Relaxed surfaces of Sc2SbSe (P63/mmc)

Miller indices refer to the conventional cell with roughly a = 4.0 Å, c = 13.4 Å. A slab's termination, or an adsorbate's site, needn't be the most stable one. Unless it was free, the lattice is the bulk crystal's, which may come from another functional.

A (10-10) slab (6 Sb, 12 Sc and 6 Se atoms), relaxed in r2SCAN:
24
Lattice="3.9822 0 0 0 13.3374 0 0 0 26.3956" pbc="T T F"
Sb 1.991 3.334 7.414
Sc 0 1.726 8.768
Sc 0 4.943 8.768
Se 1.991 0.055 9.74
Se 1.991 6.614 9.74
Sc 0 8.03 10.986
Sc 0 11.976 10.986
Sb 0 3.334 11.112
Sb 1.991 10.003 11.754
Sc 1.991 1.539 12.192
Sc 1.991 5.129 12.192
Se 0 0 13.198
Se 0 6.669 13.198
Sc 1.991 8.208 14.204
Sc 1.991 11.798 14.204
Sb 1.991 3.334 14.642
Sb 0 10.003 15.283
Sc 0 1.361 15.409
Sc 0 5.307 15.409
Se 1.991 6.723 16.655
Se 1.991 13.283 16.655
Sc 0 8.394 17.627
Sc 0 11.612 17.627
Sb 1.991 10.003 18.982

A (10-14) slab (10 Sb, 20 Sc and 10 Se atoms), relaxed in r2SCAN:
40
Lattice="3.9822 0 0 0 19.1881 0 0 0 26.0867" pbc="T T F"
Sb 0 5.219 7.34
Sc 0 2.394 8.036
Sc 1.991 7.192 8.032
Se 0 9.245 8.17
Se 0 18.835 8.222
Sc 1.991 11.163 8.675
Sb 0 13.366 8.76
Sc 0 16.246 9.029
Sb 1.991 2.825 9.92
Sc 1.991 19.071 10.119
Sc 0 4.929 10.294
Se 1.991 6.801 10.65
Se 1.991 16.396 10.726
Sc 0 8.687 10.944
Sc 1.991 13.672 11.01
Sb 1.991 10.776 11.436
Sb 0 0.326 12.264
Sc 0 16.609 12.559
Sc 1.991 2.39 12.774
Se 0 4.312 13.043
Se 0 13.906 13.043
Sc 1.991 6.234 13.313
Sc 0 11.203 13.528
Sb 0 8.298 13.823
Sb 1.991 17.036 14.651
Sc 1.991 14.14 15.077
Sc 0 19.125 15.142
Se 1.991 1.824 15.437
Se 1.991 11.417 15.361
Sc 0 3.695 15.792
Sc 1.991 8.742 15.967
Sb 1.991 5.799 16.166
Sc 0 11.566 17.057
Sb 0 14.446 17.327
Sc 1.991 16.649 17.412
Se 0 8.978 17.865
Se 0 18.567 17.917
Sc 1.991 1.432 18.055
Sc 0 6.23 18.051
Sb 0 3.405 18.746

A (11-27) slab (16 Sb, 32 Sc and 16 Se atoms), relaxed in r2SCAN with the first 24 atoms held:
64
Lattice="6.8974 0 0 3.4487 19.2911 0 0 0 25.8273" pbc="T T F"
Sb 8.047 8.354 10.892
Sc 2.299 5.68 10.977
Se 3.449 3.172 11.236
Sc 4.598 0.664 11.494
Sb 9.197 17.281 11.58
Sc 8.047 14.607 11.665
Se 6.897 12.098 11.924
Sc 5.748 9.59 12.183
Sb 4.598 6.916 12.268
Sc 5.748 4.242 12.354
Se 6.897 1.733 12.612
Sc 4.598 18.516 12.871
Sc 4.598 13.168 13.042
Sb 5.748 15.842 12.956
Se 3.449 10.66 13.301
Sb 1.15 5.477 13.645
Sc 2.299 8.151 13.559
Sc 2.299 2.803 13.73
Se 3.449 0.295 13.989
Sc 8.047 17.078 14.247
Sb 9.197 14.404 14.333
Sc 8.047 11.73 14.419
Se 6.897 9.221 14.677
Sc 5.748 6.713 14.936
Sb 2.423 2.078 7.371
Se 3.382 16.395 7.751
Sc 4.374 18.994 7.76
Sb 8.227 11.339 7.919
Sc 9.106 13.984 8.36
Se 3.463 6.162 8.461
Sc 2.509 8.715 8.455
Sb 5.559 0.948 8.725
Sc 4.348 3.575 8.78
Sc 8.134 17.456 9.037
Se 6.869 15.024 9.13
Sb 4.817 9.869 9.39
Sc 6.007 12.455 9.505
Sc 5.66 7.073 9.723
Se 6.815 4.626 9.808
Sc 1.079 2.142 9.973
Sb 5.754 18.716 10.197
Sc 4.607 16.039 10.255
Se 3.554 13.535 10.559
Sc 2.378 11.073 10.732
Sb 4.599 4.025 15.04
Sc 5.81 1.332 15.202
Se 3.53 18.179 15.344
Sc 4.439 10.273 15.703
Sc 4.585 15.679 15.661
Sb 5.772 12.897 15.802
Se 3.511 7.735 16.083
Sc 2.233 5.325 16.172
Sc 5.978 19.252 16.403
Sb 1.356 2.547 16.515
Se 6.817 16.712 16.786
Sc 8.139 8.657 16.879
Sc 8.078 14.328 16.875
Sb 2.107 11.307 17.386
Sc 5.982 3.744 17.458
Se 6.966 6.312 17.489
Sc 9.02 17.829 17.532
Sc 4.071 13.124 17.942
Sb 4.719 1.168 17.997
Se 3.272 15.525 18.2

A (10-15) slab (20 Sb, 40 Sc and 20 Se atoms), relaxed in r2SCAN:
80
Lattice="7.9644 0 0 1.9911 21.7996 0 0 0 25.4499" pbc="T T F"
Se 7.964 0.393 7.336
Sc 1.813 2.162 8.034
Sc 6.152 2.163 8.034
Sb 3.981 15.07 8.195
Sb 7.966 15.09 8.19
Sb 3.982 4.083 8.415
Sb 7.964 4.284 8.49
Se 3.982 9.501 8.589
Se 7.964 9.567 8.601
Sc 3.984 12.225 8.666
Sc 7.962 12.259 8.66
Sc 3.982 6.875 9.113
Sc 5.967 16.949 9.089
Sc 1.997 16.959 9.083
Sc 7.964 7.008 9.192
Se 3.988 18.971 9.362
Se 7.959 18.972 9.361
Sc 1.99 20.96 9.798
Sc 5.975 20.748 10.079
Sc 2.026 9.557 10.529
Sc 5.938 9.557 10.529
Sb 2.058 1.122 10.612
Sb 5.907 1.123 10.612
Sb 1.995 12.473 10.588
Sb 5.969 12.475 10.592
Sc 2.033 4.1 10.739
Sc 5.932 4.1 10.739
Se 2.018 6.841 10.846
Se 5.946 6.842 10.846
Sc 3.98 14.529 11.123
Sc 7.967 14.533 11.11
Se 1.991 16.33 11.672
Se 5.973 16.327 11.682
Sc 3.974 18.187 12.049
Sc 7.973 18.187 12.046
Sb 7.964 9.779 12.649
Sc 7.965 1.314 12.722
Se 7.964 4.075 12.687
Sc 3.982 6.846 12.728
Sc 7.965 6.84 12.661
Sb 1.991 20.214 12.687
Sc 3.982 1.32 12.789
Se 3.982 4.085 12.763
Sb 3.982 9.746 12.763
Sb 5.973 20.181 12.801
Sc 2 11.773 13.401
Sc 5.965 11.773 13.404
Se 3.982 13.63 13.778
Se 7.964 13.633 13.768
Sc 1.994 15.431 14.327
Sc 5.971 15.427 14.34
Se 1.964 1.319 14.604
Se 6.001 1.318 14.604
Sc 1.95 4.06 14.711
Sc 6.015 4.06 14.711
Sb 1.924 7.038 14.838
Sb 6.04 7.037 14.837
Sb 3.978 17.487 14.862
Sb 7.968 17.485 14.858
Sc 3.947 20.403 14.921
Sc 8 20.402 14.921
Sc 7.963 9.212 15.371
Sc 3.984 9 15.652
Se 1.985 10.989 16.088
Se 5.979 10.988 16.089
Sc 3.982 1.152 16.258
Sc 7.964 1.285 16.337
Sc 3.976 13.001 16.367
Sc 7.97 13.01 16.361
Sc 1.989 17.735 16.784
Sc 5.976 17.7 16.789
Se 5.974 20.393 16.848
Se 1.991 20.459 16.861
Sb 3.982 3.876 16.96
Sb 7.964 4.077 17.035
Sb 1.992 14.89 17.255
Sb 5.972 14.87 17.26
Sc 2.17 5.998 17.416
Sc 5.795 5.997 17.416
Se 3.982 7.767 18.114

A (10-13) slab (16 Sb, 32 Sc and 16 Se atoms), relaxed in r2SCAN with the first 22 atoms held:
64
Lattice="7.9644 0 0 1.9911 16.8798 0 0 0 25.7998" pbc="T T F"
Sb 3.982 14.582 10.896
Sb 7.964 14.582 10.896
Sc 3.982 3.674 11.164
Sc 7.964 3.674 11.164
Se 3.982 1.042 12.032
Se 7.964 1.042 12.032
Sc 1.991 15.29 12.9
Sc 5.973 15.29 12.9
Sb 1.991 4.381 13.167
Sb 5.973 4.381 13.167
Sc 3.982 6.497 13.354
Sc 7.964 6.497 13.354
Se 1.991 8.425 13.394
Se 5.973 8.425 13.394
Sc 3.982 10.352 13.434
Sc 7.964 10.352 13.434
Sb 1.991 12.468 13.621
Sb 5.973 12.468 13.621
Sc 1.991 1.56 13.888
Sc 5.973 1.56 13.888
Se 3.982 15.808 14.757
Se 7.964 15.808 14.757
Sb 1.994 8.583 7.604
Sb 5.97 8.584 7.604
Sc 7.964 2.711 7.84
Se 1.99 12.626 7.908
Se 5.974 12.597 7.905
Sb 1.991 16.758 7.932
Sb 5.973 16.679 7.976
Sc 3.977 10.59 8.066
Sc 7.97 10.585 8.066
Sc 4.023 14.578 8.107
Sc 7.924 14.577 8.108
Sc 1.792 5.855 8.525
Sc 6.171 5.854 8.522
Se 2.047 3.2 9.298
Se 5.918 3.2 9.298
Sc 2.036 0.509 10.044
Sc 5.929 0.51 10.044
Sb 3.983 6.472 10.367
Sb 7.962 6.538 10.54
Sc 2.021 8.628 10.602
Sc 5.943 8.629 10.593
Se 7.965 10.529 10.714
Se 3.981 10.55 10.715
Sc 5.976 12.443 10.728
Sc 1.988 12.452 10.727
Sc 3.915 13.231 15.704
Sc 8.031 13.232 15.704
Sc 1.984 4.376 15.942
Sc 5.98 4.378 15.94
Sc 1.995 8.163 15.983
Sc 5.969 8.249 16.001
Sb 3.982 2.238 16.105
Sb 7.964 2.224 16.133
Se 3.994 6.287 16.185
Se 7.953 6.29 16.195
Sc 5.973 16.304 16.331
Sc 1.991 16.267 16.358
Sb 3.86 10.248 16.498
Sb 8.086 10.245 16.494
Se 1.991 13.931 17.453
Se 5.974 13.921 17.474
Sc 5.975 11.391 17.74

A (11-27) slab (16 Sb, 32 Sc and 16 Se atoms), relaxed in r2SCAN with the first 24 atoms held:
64
Lattice="6.8974 0 0 3.4487 19.2911 0 0 0 25.6542" pbc="T T F"
Se 3.449 6.049 10.892
Sb 5.748 0.867 11.236
Sc 4.598 3.541 11.15
Sc 8.047 17.484 11.321
Se 6.897 14.975 11.58
Sc 5.748 12.467 11.838
Sb 4.598 9.793 11.924
Sc 5.748 7.119 12.01
Se 6.897 4.611 12.268
Sc 1.15 2.102 12.527
Sb 5.748 18.719 12.612
Sc 4.598 16.045 12.698
Se 3.449 13.537 12.956
Sc 2.299 11.028 13.215
Sb 8.047 8.354 13.301
Sc 2.299 5.68 13.386
Se 3.449 3.172 13.645
Sc 4.598 0.664 13.903
Sb 9.197 17.281 13.989
Sc 8.047 14.607 14.074
Se 6.897 12.098 14.333
Sc 5.748 9.59 14.592
Sb 4.598 6.916 14.677
Sc 5.748 4.242 14.763
Se 10.171 19.091 7.475
Sb 8.201 14.151 7.576
Sc 9.039 16.811 8.025
Se 3.529 8.931 8.075
Sc 2.531 11.529 8.092
Sb 5.648 3.896 8.302
Sc 4.729 1.138 8.636
Sc 4.739 6.516 8.673
Se 6.84 17.903 8.816
Sb 4.803 12.719 9.055
Sc 5.984 15.296 9.161
Sc 5.675 9.934 9.389
Se 6.97 7.51 9.488
Sb 2.284 2.367 9.738
Sc 4.581 18.988 9.844
Sc 0.996 4.908 9.85
Se 3.546 16.408 10.212
Sc 9.251 13.929 10.378
Sb 8.046 11.233 10.507
Sc 2.325 8.548 10.592
Se 6.976 1.758 15.008
Sc 4.593 18.531 15.314
Sb 5.751 15.839 15.399
Sc 4.527 13.124 15.542
Se 3.344 10.675 15.686
Sc 2.282 8.161 15.935
Sc 2.508 2.871 16.076
Sb 1.236 5.433 16.173
Se 3.399 0.276 16.434
Sc 8.128 17.143 16.523
Sc 7.823 11.731 16.745
Sb 8.979 14.342 16.866
Sc 5.643 1.284 17.211
Sc 5.764 6.626 17.184
Se 6.987 9.139 17.204
Sb 4.744 3.919 17.631
Sc 4.766 10.303 17.833
Sc 4.353 15.55 17.8
Se 3.381 18.15 17.83
Sb 5.619 12.915 18.309

A (10-13) slab (8 Sb, 16 Sc and 8 Se atoms), relaxed in r2SCAN with the first 10 atoms held:
32
Lattice="3.9822 0 0 1.9911 16.8798 0 0 0 25.5326" pbc="T T F"
Sc 1.991 1.56 10.896
Se 3.982 15.808 11.765
Sc 3.982 13.176 12.633
Sb 3.982 2.267 12.9
Sc 1.991 4.384 13.087
Se 3.982 6.311 13.127
Sc 1.991 8.238 13.167
Sb 3.982 10.355 13.354
Sc 1.991 16.326 13.621
Se 1.991 13.694 14.489
Sb 3.982 6.423 7.361
Se 3.982 10.446 7.653
Sb 3.982 14.524 7.709
Sc 1.991 8.442 7.808
Sc 1.991 12.437 7.831
Sc 3.982 3.76 8.406
Se 3.982 1.148 9.072
Sc 1.991 15.308 9.65
Sb 1.991 4.423 10.227
Sc 3.982 6.53 10.374
Se 1.991 8.441 10.455
Sc 3.982 10.352 10.47
Sb 1.991 12.491 10.643
Sc 1.991 11.156 15.427
Sc 3.982 2.272 15.672
Sc 3.982 6.059 15.714
Sb 1.991 0.135 15.847
Se 1.991 4.168 15.929
Sc 3.982 14.211 16.063
Sb 1.991 8.091 16.243
Se 3.982 11.89 17.266
Sc 3.982 9.405 17.661

A (10-13) slab (16 Sb, 32 Sc and 16 Se atoms), relaxed in r2SCAN:
64
Lattice="7.9644 0 0 1.9911 16.8798 0 0 0 25.7998" pbc="T T F"
Se 7.964 4.994 7.465
Sb 2.002 8.672 8.441
Sb 5.963 8.674 8.442
Sc 7.962 2.708 8.649
Sc 3.985 2.71 8.656
Se 1.989 12.652 8.828
Se 5.975 12.659 8.807
Sb 1.991 16.735 8.757
Sb 5.973 16.757 8.813
Sc 7.966 10.638 8.964
Sc 3.981 10.657 8.97
Sc 3.979 14.571 9.002
Sc 7.968 14.572 9.001
Sc 1.923 5.837 9.158
Sc 6.04 5.838 9.157
Se 1.998 3.182 10.272
Se 5.966 3.183 10.275
Sc 1.977 0.498 10.965
Sc 5.987 0.498 10.966
Sb 3.983 6.461 11.191
Sb 7.963 6.469 11.249
Sc 2.004 8.599 11.376
Sc 5.96 8.602 11.379
Se 3.981 10.544 11.639
Se 7.965 10.534 11.631
Sc 5.974 12.453 11.631
Sc 1.99 12.458 11.67
Sb 3.987 14.581 11.783
Sb 7.96 14.582 11.783
Sc 7.964 3.618 12.049
Sc 3.982 3.637 12.073
Se 3.982 1.047 12.892
Se 7.965 1.036 12.908
Sc 1.991 15.326 13.727
Sc 5.974 15.345 13.751
Sb 1.986 4.382 14.017
Sb 5.978 4.382 14.017
Sc 3.983 6.505 14.13
Sc 7.964 6.51 14.169
Se 1.992 8.419 14.161
Se 5.972 8.429 14.169
Sc 3.969 10.364 14.424
Sc 7.978 10.361 14.421
Sb 1.991 12.503 14.609
Sb 5.974 12.494 14.55
Sc 2.005 1.586 14.835
Sc 5.959 1.586 14.834
Se 3.975 15.781 15.528
Se 7.972 15.78 15.525
Sc 4.05 13.126 16.642
Sc 7.898 13.126 16.642
Sc 1.995 4.392 16.798
Sc 5.97 4.392 16.799
Sc 1.993 8.306 16.83
Sc 5.971 8.325 16.835
Sb 3.982 2.228 17.043
Sb 7.965 2.206 16.987
Se 3.984 6.312 16.972
Se 7.963 6.304 16.992
Sc 1.989 16.253 17.144
Sc 5.976 16.255 17.151
Sb 3.972 10.291 17.359
Sb 7.975 10.289 17.357
Se 5.974 13.969 18.335

A (10-12) slab (8 Sb, 16 Sc and 8 Se atoms), relaxed in r2SCAN with the first 11 atoms held:
32
Lattice="3.9822 0 0 0 15.0154 0 0 0 27.6638" pbc="T T F"
Sc 1.991 1.909 11.845
Sc 0 5.186 12.245
Sb 1.991 14.281 13.066
Sc 0 12.165 13.266
Se 0 2.755 13.577
Se 1.991 10.263 13.577
Sc 0 8.36 13.887
Sb 1.991 6.245 14.087
Sc 0 0.325 14.908
Sc 1.991 3.602 15.309
Sb 0 12.697 16.129
Se 0 5.667 7.582
Sc 0 3.576 9.132
Sc 1.991 6.487 9.158
Sb 0 0.832 9.79
Sc 1.991 13.778 10.335
Se 0 11.852 10.449
Se 1.991 4.317 10.66
Sb 0 7.902 10.85
Sc 1.991 10.005 10.976
Sc 1.991 10.578 16.353
Se 0 8.688 16.592
Se 1.991 1.172 16.705
Sc 1.991 6.817 16.914
Sb 0 4.69 17.09
Sc 1.991 13.678 17.934
Sc 0 2.145 18.452
Sc 0 9.09 19.207
Sb 1.991 11.142 19.296
Se 1.991 7.115 19.703
Sc 0 5.122 19.887
Sb 1.991 3.062 20.346

A (11-26) slab (14 Sb, 28 Sc and 14 Se atoms), relaxed in r2SCAN:
56
Lattice="6.8974 0 0 0 17.9056 0 0 0 25.2819" pbc="T T F"
Sb 2.422 2.163 7.396
Sc 2.724 8.586 8.048
Sc 0.96 17.75 8.021
Se 3.54 6.197 8.053
Se 6.876 15.198 8.243
Sb 4.79 10.305 8.546
Sc 4.374 3.721 8.722
Sb 5.57 1.127 8.862
Sc 5.721 12.931 9.045
Sc 5.663 7.361 9.32
Sc 4.749 16.316 9.532
Se 6.777 4.916 9.562
Se 3.461 13.944 9.744
Sc 1.068 2.469 9.979
Sb 1.082 8.857 10.223
Sc 2.519 11.443 10.221
Sc 2.221 6.079 10.536
Sb 2.343 17.692 10.477
Sc 1.197 15.028 10.771
Se 3.354 3.602 11.148
Se 0.14 12.559 11.267
Sc 5.704 10.162 11.503
Sc 4.645 1.142 11.641
Sb 4.498 7.469 11.842
Sc 5.657 4.779 12.121
Sb 5.828 16.38 12.098
Sc 4.712 13.684 12.285
Se 0 2.31 12.641
Se 3.449 11.263 12.641
Sc 2.185 8.842 12.997
Sb 1.069 6.146 13.184
Sc 1.241 17.748 13.161
Sb 2.4 15.058 13.439
Sc 2.252 3.479 13.641
Sc 1.193 12.364 13.778
Se 6.757 9.967 14.015
Se 3.543 1.018 14.134
Sc 5.701 7.498 14.511
Sc 4.676 16.448 14.746
Sb 4.555 4.834 14.805
Sc 4.379 11.084 15.061
Sb 5.815 13.669 15.059
Sc 5.829 2.152 15.303
Se 3.437 8.582 15.538
Sc 2.148 6.211 15.75
Se 0.121 17.61 15.72
Sc 1.235 15.165 15.962
Sc 1.177 9.596 16.237
Sb 1.328 3.494 16.42
Sc 2.524 0.9 16.56
Sb 2.108 12.222 16.736
Se 0.021 7.328 17.038
Sc 4.173 13.941 17.233
Se 3.357 16.33 17.229
Sc 5.938 4.777 17.261
Sb 4.475 2.458 17.886
